Relaxed structures: R-3m NaLuS2(10-14) on R-3m KBiS2(10-11)

4 cells of NaLuS2(10-14) on 4 of KBiS2(10-11), with [1-210] along [01-1-1]; the film is strained by +1.6% and −1.6% in the plane and +0.2% along its normal. The learned potential PET-MAD placed the film on the substrate, for up to three pairs of terminations. DFT then relaxed up to 6 Å on each side of the interface, with the rest of the substrate held and the rest of the film rigid, and the same atoms of each slab alone.

The interface (24 Bi, 24 K, 28 Lu, 28 Na and 104 S atoms), relaxed in r2SCAN+rVV10:
208
Lattice="-2.0539 7.4497 0 -14.3775 -7.4497 0 0 0 53.76" pbc="T T F"
Bi -14.417 -6.49 7.043
Bi -8.255 0.96 7.043
S -12.411 -5.127 7.67
S -6.25 2.323 7.67
S -10.175 2.418 7.72
S -1.959 2.418 7.72
K -10.345 -2.888 8.282
K -4.183 4.562 8.282
K -14.3 -2.813 8.54
K -6.085 -2.813 8.54
S -8.255 -0.59 9.14
S -2.093 6.86 9.14
S -12.3 -0.588 9.438
S -4.084 -0.588 9.438
Bi -12.217 -6.314 10.239
Bi -6.055 1.136 10.239
Bi -10.363 1.156 10.256
Bi -2.147 1.156 10.256
S -10.286 -4.527 11.083
S -4.124 2.922 11.083
S -14.372 -4.542 11.226
S -8.21 2.908 11.226
K -12.326 -2.28 12.045
K -8.211 -2.269 11.979
K -6.165 5.169 12.045
K -2.049 5.181 11.979
S -14.378 0 12.856
S -10.27 -0.001 12.856
S -6.162 -0.001 12.856
S -2.054 -0.001 12.856
Bi -14.377 -5.707 13.776
Bi -12.324 1.743 13.776
Bi -8.216 1.743 13.776
Bi -4.108 1.743 13.776
S -12.324 -3.963 14.696
S -8.216 -3.963 14.696
S -6.162 3.486 14.696
S -2.054 3.486 14.696
K -14.378 -1.699 15.532
K -10.27 -1.699 15.532
K -6.162 -1.699 15.532
K -4.108 5.751 15.532
S -14.377 -6.884 16.368
S -12.324 0.566 16.368
S -8.216 0.566 16.368
S -4.108 0.566 16.368
Bi -12.324 -5.14 17.288
Bi -10.27 2.309 17.288
Bi -6.162 2.309 17.288
Bi -2.054 2.309 17.288
S -14.378 -3.397 18.208
S -10.27 -3.397 18.208
S -8.216 4.053 18.208
S -4.108 4.053 18.208
K -12.324 -1.133 19.044
K -8.216 -1.133 19.044
K -4.108 -1.133 19.044
K -2.054 6.317 19.044
S -12.324 -6.318 19.88
S -10.27 1.132 19.88
S -6.162 1.132 19.88
S -2.054 1.132 19.88
Bi -14.378 -4.574 20.8
Bi -10.27 -4.574 20.8
Bi -8.216 2.875 20.8
Bi -4.108 2.875 20.8
S -12.324 -2.831 21.72
S -8.216 -2.831 21.72
S -6.162 4.619 21.72
S -2.054 4.619 21.72
K -6.138 -0.491 22.525
K -2.045 -0.5 22.526
K -14.382 -0.543 22.61
K -10.248 -0.536 22.572
S -8.181 1.723 23.344
S -14.376 -5.714 23.371
S -12.302 1.691 23.415
S -4.087 1.742 23.48
Bi -8.336 -3.872 24.226
Bi -12.252 -4.063 24.258
Bi -6.12 3.508 24.262
Bi -2.205 3.604 24.306
S -6.174 -2.164 25.073
S -4.154 5.285 25.086
S -10.219 -2.258 25.16
S -14.319 -2.251 25.29
K -8.201 0.022 26.214
K -12.163 -0.071 26.319
K -4.066 0.142 26.323
K -2.158 7.319 26.253
S -12.394 -5.45 26.688
S -6.238 2.36 26.933
S -2.076 2.568 27.109
S -10.166 2.253 27.179
Bi -14.166 -3.789 27.438
Bi -8.198 3.879 27.401
S -15.685 -1.769 29.638
S -7.951 -0.004 29.659
Na -14.115 0.631 29.81
Lu -10.155 1.525 29.842
Na -6.253 2.279 29.846
Lu -2.521 3.309 29.811
S -14.579 -5.5 29.984
S -11.457 -0.839 29.958
S -3.73 0.925 30.014
S -4.79 4.771 30.01
S -10.424 -4.538 30.071
Lu -9.156 -2.242 30.136
Na -5.375 -1.307 30.117
Na -12.955 -3.17 30.201
Lu -1.403 -0.376 30.172
S -8.91 3.809 30.169
Na -15.352 -1.812 32.647
Na -7.681 0.1 32.644
S -10.245 1.462 32.6
S -2.557 3.333 32.551
Lu -10.473 -4.608 32.715
S -9.235 -2.222 32.689
Lu -11.536 -0.816 32.703
S -1.497 -0.404 32.711
Lu -3.816 1.019 32.717
Lu -4.847 4.697 32.693
Na -14.346 -5.48 32.755
S -5.076 -1.319 32.848
S -13.827 0.538 32.804
S -6.106 2.382 32.805
Na -8.68 3.771 32.844
S -12.775 -3.171 32.858
S -10.501 -4.584 35.4
S -11.528 -0.859 35.4
S -3.826 1.003 35.4
S -4.853 4.728 35.4
Lu -12.814 -3.176 35.493
Na -8.963 -2.246 35.493
Lu -5.112 -1.314 35.493
Na -1.26 -0.384 35.493
Lu -13.841 0.548 35.493
Na -9.99 1.479 35.493
Lu -6.139 2.411 35.493
Na -2.288 3.341 35.493
S -14.1 -5.494 35.587
S -15.127 -1.769 35.587
S -7.425 0.093 35.587
S -8.452 3.818 35.587
S -12.851 -3.165 38.171
S -5.148 -1.303 38.171
S -13.877 0.559 38.171
S -6.175 2.422 38.171
Lu -14.136 -5.483 38.265
Na -10.285 -4.553 38.264
Lu -15.163 -1.758 38.265
Na -11.312 -0.828 38.264
Lu -7.461 0.104 38.265
Na -3.61 1.035 38.264
Lu -8.488 3.829 38.265
Na -4.637 4.76 38.264
S -8.747 -2.213 38.359
S -1.045 -0.35 38.359
S -9.774 1.512 38.359
S -2.072 3.374 38.359
S -14.173 -5.472 40.943
S -15.2 -1.747 40.943
S -7.497 0.116 40.943
S -8.524 3.84 40.943
Na -12.634 -3.134 41.035
Lu -8.783 -2.202 41.036
Na -4.932 -1.272 41.035
Lu -1.081 -0.339 41.036
Na -13.661 0.591 41.035
Lu -9.81 1.523 41.036
Na -5.959 2.453 41.035
Lu -2.108 3.385 41.036
S -10.07 -4.519 41.13
S -11.097 -0.794 41.13
S -3.394 1.068 41.13
S -4.421 4.793 41.13
S -8.812 -2.194 43.723
S -1.11 -0.332 43.723
S -9.839 1.53 43.723
S -2.136 3.393 43.723
Na -13.968 -5.465 43.837
Lu -10.073 -4.521 43.822
S -12.411 -3.136 43.826
Na -14.995 -1.74 43.837
S -4.709 -1.273 43.826
Lu -11.1 -0.796 43.822
Na -7.293 0.123 43.837
S -13.438 0.589 43.826
Lu -3.398 1.066 43.822
S -5.736 2.451 43.826
Na -8.319 3.848 43.837
Lu -4.425 4.791 43.822
Lu -12.548 -3.158 46.395
Lu -4.846 -1.295 46.395
Lu -13.575 0.567 46.395
Lu -5.873 2.43 46.395
S -10.207 -4.542 46.495
S -11.234 -0.818 46.495
S -3.531 1.045 46.495
S -4.558 4.77 46.495
Na -8.571 -2.204 46.602
Na -0.868 -0.341 46.602
Na -9.598 1.521 46.602
Na -1.895 3.383 46.602
S -13.698 -5.464 46.723
S -14.725 -1.739 46.723
S -7.023 0.123 46.723
S -8.05 3.848 46.723

The strained slab of R-3m NaLuS2(10-14) alone (28 Lu, 28 Na and 56 S atoms), relaxed in r2SCAN+rVV10:
112
Lattice="-2.0539 7.4497 0 -14.3775 -7.4497 0 0 0 30.24" pbc="T T F"
S -14.596 -5.51 6.668
S -15.623 -1.785 6.669
S -7.921 0.077 6.669
S -8.948 3.802 6.669
Na -13.044 -3.174 6.774
Na -5.341 -1.312 6.769
Na -14.071 0.551 6.767
Na -6.37 2.413 6.77
S -10.366 -4.567 6.893
S -11.393 -0.842 6.893
S -3.691 1.02 6.893
S -4.718 4.745 6.893
Lu -9.07 -2.228 6.997
Lu -1.367 -0.366 6.998
Lu -10.096 1.497 6.997
Lu -2.394 3.359 6.997
Na -14.311 -5.505 9.546
Na -15.338 -1.78 9.547
Na -7.638 0.084 9.548
Na -8.662 3.808 9.546
Lu -10.502 -4.585 9.57
S -9.203 -2.248 9.56
Lu -11.53 -0.86 9.57
S -1.501 -0.385 9.56
Lu -3.827 1.002 9.57
S -10.23 1.477 9.56
S -2.528 3.34 9.56
Lu -4.855 4.727 9.57
S -12.78 -3.184 9.67
S -5.078 -1.322 9.669
S -13.807 0.54 9.669
S -6.105 2.403 9.669
S -10.509 -4.585 12.258
S -11.536 -0.86 12.258
S -3.834 1.002 12.258
S -4.861 4.727 12.258
S -14.108 -5.495 12.445
Lu -12.822 -3.177 12.351
Na -8.97 -2.247 12.351
S -15.135 -1.77 12.445
Lu -5.12 -1.315 12.351
Na -1.268 -0.385 12.351
S -7.433 0.092 12.445
Lu -13.849 0.547 12.351
Na -9.997 1.478 12.351
Lu -6.147 2.41 12.351
Na -2.295 3.34 12.351
S -8.46 3.817 12.445
S -12.858 -3.166 15.029
S -5.156 -1.304 15.029
S -13.885 0.558 15.029
S -6.183 2.421 15.029
Lu -14.144 -5.484 15.123
Na -10.293 -4.553 15.122
Lu -15.171 -1.759 15.123
Na -11.32 -0.829 15.122
Lu -7.469 0.104 15.123
Na -3.617 1.034 15.122
Lu -8.496 3.828 15.123
Na -4.644 4.759 15.122
S -8.755 -2.214 15.217
S -1.053 -0.351 15.217
S -9.782 1.511 15.217
S -2.08 3.373 15.217
S -14.18 -5.473 17.801
S -15.207 -1.748 17.801
S -7.505 0.115 17.801
S -8.532 3.84 17.801
Na -12.642 -3.135 17.893
Lu -8.791 -2.203 17.894
Na -4.94 -1.272 17.893
Lu -1.089 -0.34 17.894
Na -13.669 0.59 17.893
Lu -9.818 1.522 17.894
Na -5.967 2.452 17.893
Lu -2.116 3.385 17.894
S -10.077 -4.52 17.988
S -11.104 -0.795 17.988
S -3.402 1.067 17.988
S -4.429 4.792 17.988
S -8.819 -2.195 20.581
S -1.117 -0.333 20.581
S -9.847 1.53 20.581
S -2.144 3.392 20.581
Na -13.976 -5.465 20.695
Lu -10.081 -4.522 20.68
S -12.419 -3.137 20.684
Na -15.002 -1.741 20.695
S -4.717 -1.274 20.684
Lu -11.107 -0.797 20.68
Na -7.3 0.122 20.695
S -13.446 0.588 20.684
Lu -3.405 1.065 20.68
S -5.744 2.451 20.684
Na -8.327 3.847 20.695
Lu -4.432 4.79 20.68
Lu -12.556 -3.158 23.253
Lu -4.854 -1.296 23.253
Lu -13.583 0.566 23.253
Lu -5.88 2.429 23.253
S -10.214 -4.543 23.353
S -11.241 -0.819 23.353
S -3.539 1.044 23.353
S -4.566 4.769 23.353
Na -8.578 -2.205 23.46
Na -0.876 -0.342 23.46
Na -9.605 1.52 23.46
Na -1.903 3.382 23.46
S -13.706 -5.465 23.581
S -14.733 -1.74 23.581
S -7.03 0.122 23.581
S -8.057 3.847 23.581
